Relaxed crystal structures

Ba2Ca2Bi2S (I4/mmm), relaxed in r2SCAN+rVV10:
{"group": "I4/mmm", "cell": {"a": 5.262, "c": 18.181}, "sites": [["Ba", "4e", 0, 0, 0.173], ["Ca", "4c", 0, 0.5, 0], ["Bi", "4e", 0, 0, 0.373], ["S", "2a", 0, 0, 0]]}

K2Sc2Bi2S (I4/mmm), relaxed in r2SCAN+rVV10:
{"group": "I4/mmm", "cell": {"a": 4.937, "c": 17.758}, "sites": [["K", "4e", 0, 0, 0.1793], ["Sc", "4c", 0, 0.5, 0], ["Bi", "4e", 0, 0, 0.3883], ["S", "2a", 0, 0, 0]]}

K2Y2Bi2S (I4/mmm), relaxed in r2SCAN+rVV10:
{"group": "I4/mmm", "cell": {"a": 5.236, "c": 17.892}, "sites": [["K", "4e", 0, 0, 0.1814], ["Y", "4c", 0, 0.5, 0], ["Bi", "4e", 0, 0, 0.3849], ["S", "2a", 0, 0, 0]]}

Ra2Ca2Bi2S (I4/mmm), relaxed in r2SCAN+rVV10:
{"group": "I4/mmm", "cell": {"a": 5.306, "c": 18.618}, "sites": [["Ra", "4e", 0, 0, 0.1733], ["Ca", "4c", 0, 0.5, 0], ["Bi", "4e", 0, 0, 0.3763], ["S", "2a", 0, 0, 0]]}

Ba2Sr2Bi2S (I4/mmm), relaxed in r2SCAN+rVV10:
{"group": "I4/mmm", "cell": {"a": 5.517, "c": 18.299}, "sites": [["Ba", "4e", 0, 0, 0.1749], ["Sr", "4c", 0, 0.5, 0], ["Bi", "4e", 0, 0, 0.3694], ["S", "2a", 0, 0, 0]]}

Sr2Ca2Bi2S (I4/mmm), relaxed in r2SCAN+rVV10:
{"group": "I4/mmm", "cell": {"a": 5.198, "c": 17.355}, "sites": [["Sr", "4e", 0, 0, 0.1739], ["Ca", "4c", 0, 0.5, 0], ["Bi", "4e", 0, 0, 0.3685], ["S", "2a", 0, 0, 0]]}

Sr4Bi2S (I4/mmm), relaxed in r2SCAN+rVV10:
{"group": "I4/mmm", "cell": {"a": 5.478, "c": 17.475}, "sites": [["Sr", "4e", 0, 0, 0.1757], ["Sr", "4c", 0, 0.5, 0], ["Bi", "4e", 0, 0, 0.3661], ["S", "2a", 0, 0, 0]]}
